Relaxed structures: Ba5Al5P

In Ba5Al5P, one Ba atom in 15 (9-fold site) was replaced by Sr or Y. All runs used one cell of 33 atoms, in which the atoms and the lattice relaxed.

Ba5Al5P (P-6m2), relaxed in r2SCAN:
{"group": "P-6m2", "cell": {"a": 5.947, "c": 11.007}, "sites": [["Al", "2g", 0, 0, 0.3186], ["Al", "3k", 0.1764, 0.3528, 0.5], ["Ba", "1a", 0, 0, 0], ["Ba", "2h", "1/3", "2/3", 0.2101], ["Ba", "2i", "2/3", "1/3", 0.3114], ["P", "1e", "2/3", "1/3", 0]]}

Ba5Al5P (P-6m2), relaxed in PBEsol:
{"group": "P-6m2", "cell": {"a": 5.848, "c": 10.835}, "sites": [["Al", "2g", 0, 0, 0.3137], ["Al", "3k", 0.1753, 0.3506, 0.5], ["Ba", "1a", 0, 0, 0], ["Ba", "2h", "1/3", "2/3", 0.2071], ["Ba", "2i", "2/3", "1/3", 0.3103], ["P", "1e", "2/3", "1/3", 0]]}

Ba5Al5P (P-6m2), relaxed in r2SCAN+SOC:
{"group": "P-6m2", "cell": {"a": 5.947, "c": 11.007}, "sites": [["Al", "2g", 0, 0, 0.3186], ["Al", "3k", 0.1765, 0.353, 0.5], ["Ba", "1a", 0, 0, 0], ["Ba", "2h", "1/3", "2/3", 0.2104], ["Ba", "2i", "2/3", "1/3", 0.3114], ["P", "1e", "2/3", "1/3", 0]]}

Sr substituting for Ba (9-fold site) in Ba5Al5P (P-6m2), 1 in 15, relaxed in r2SCAN:
{"group": "P31m", "cell": {"a": 10.279, "c": 11.008}, "sites": [["Al", "3c", 0, 0.157, 0.5013], ["Al", "3c", 0, 0.3304, 0.3172], ["Al", "3c", 0, 0.333, 0.6816], ["Al", "6d", 0.1762, 0.5088, 0.4991], ["Ba", "1a", 0, 0, 0.79], ["Ba", "2b", "1/3", "2/3", 0.2081], ["Ba", "2b", "1/3", "2/3", 0.795], ["Ba", "3c", 0, 0.3256, 0.0009], ["Ba", "3c", 0, 0.6649, 0.3093], ["Ba", "3c", 0, 0.6653, 0.687], ["P", "3c", 0, 0.6574, 0.9963], ["Sr", "1a", 0, 0, 0.2291]]}

Sr substituting for Ba (9-fold site) in Ba5Al5P (P-6m2), 1 in 15, relaxed in PBEsol:
{"group": "P31m", "cell": {"a": 10.112, "c": 10.833}, "sites": [["Al", "3c", 0, 0.6667, 0.3135], ["Al", "3c", 0, 0.6693, 0.6873], ["Al", "3c", 0, 0.8421, 0.4989], ["Al", "6d", 0.1753, 0.6675, 0.5007], ["Ba", "1a", 0, 0, 0.2064], ["Ba", "2b", "1/3", "2/3", 0.2035], ["Ba", "2b", "1/3", "2/3", 0.7943], ["Ba", "3c", 0, 0.3343, 0.3117], ["Ba", "3c", 0, 0.335, 0.6912], ["Ba", "3c", 0, 0.6732, 0.9993], ["P", "3c", 0, 0.3402, 0.0031], ["Sr", "1a", 0, 0, 0.7789]]}

Sr substituting for Ba (9-fold site) in Ba5Al5P (P-6m2), 1 in 15, relaxed in r2SCAN+SOC:
{"group": "P31m", "cell": {"a": 10.278, "c": 11.008}, "sites": [["Al", "3c", 0, 0.157, 0.5013], ["Al", "3c", 0, 0.3305, 0.3171], ["Al", "3c", 0, 0.333, 0.6816], ["Al", "6d", 0.1762, 0.5088, 0.4991], ["Ba", "1a", 0, 0, 0.7898], ["Ba", "2b", "1/3", "2/3", 0.2082], ["Ba", "2b", "1/3", "2/3", 0.795], ["Ba", "3c", 0, 0.3255, 0.0009], ["Ba", "3c", 0, 0.665, 0.3092], ["Ba", "3c", 0, 0.6654, 0.6869], ["P", "3c", 0, 0.6573, 0.9962], ["Sr", "1a", 0, 0, 0.2294]]}

Y substituting for Ba (9-fold site) in Ba5Al5P (P-6m2), 1 in 15, relaxed in r2SCAN:
{"group": "P31m", "cell": {"a": 10.217, "c": 11.071}, "sites": [["Al", "3c", 0, 0.6702, 0.3193], ["Al", "3c", 0, 0.6763, 0.6863], ["Al", "3c", 0, 0.8407, 0.4981], ["Al", "6d", 0.1759, 0.6678, 0.5033], ["Ba", "1a", 0, 0, 0.2172], ["Ba", "2b", "1/3", "2/3", 0.1797], ["Ba", "2b", "1/3", "2/3", 0.7994], ["Ba", "3c", 0, 0.3379, 0.6988], ["Ba", "3c", 0, 0.3404, 0.3164], ["Ba", "3c", 0, 0.7049, 0.996], ["P", "3c", 0, 0.38, 0.012], ["Y", "1a", 0, 0, 0.7237]]}

Y substituting for Ba (9-fold site) in Ba5Al5P (P-6m2), 1 in 15, relaxed in PBEsol:
{"group": "P31m", "cell": {"a": 10.059, "c": 10.869}, "sites": [["Al", "3c", 0, 0.1596, 0.5022], ["Al", "3c", 0, 0.3243, 0.3095], ["Al", "3c", 0, 0.3307, 0.6863], ["Al", "6d", 0.1751, 0.5073, 0.4971], ["Ba", "1a", 0, 0, 0.7887], ["Ba", "2b", "1/3", "2/3", 0.199], ["Ba", "2b", "1/3", "2/3", 0.8156], ["Ba", "3c", 0, 0.3004, 0.0032], ["Ba", "3c", 0, 0.6609, 0.6852], ["Ba", "3c", 0, 0.6621, 0.3012], ["P", "3c", 0, 0.6274, 0.989], ["Y", "1a", 0, 0, 0.2696]]}

Y substituting for Ba (9-fold site) in Ba5Al5P (P-6m2), 1 in 15, relaxed in r2SCAN+SOC:
{"group": "P31m", "cell": {"a": 10.217, "c": 11.073}, "sites": [["Al", "3c", 0, 0.1594, 0.5018], ["Al", "3c", 0, 0.3238, 0.3137], ["Al", "3c", 0, 0.3298, 0.6807], ["Al", "6d", 0.1759, 0.5081, 0.4967], ["Ba", "1a", 0, 0, 0.7829], ["Ba", "2b", "1/3", "2/3", 0.2007], ["Ba", "2b", "1/3", "2/3", 0.8208], ["Ba", "3c", 0, 0.2946, 0.0041], ["Ba", "3c", 0, 0.6597, 0.6834], ["Ba", "3c", 0, 0.6622, 0.3011], ["P", "3c", 0, 0.6196, 0.9878], ["Y", "1a", 0, 0, 0.2764]]}
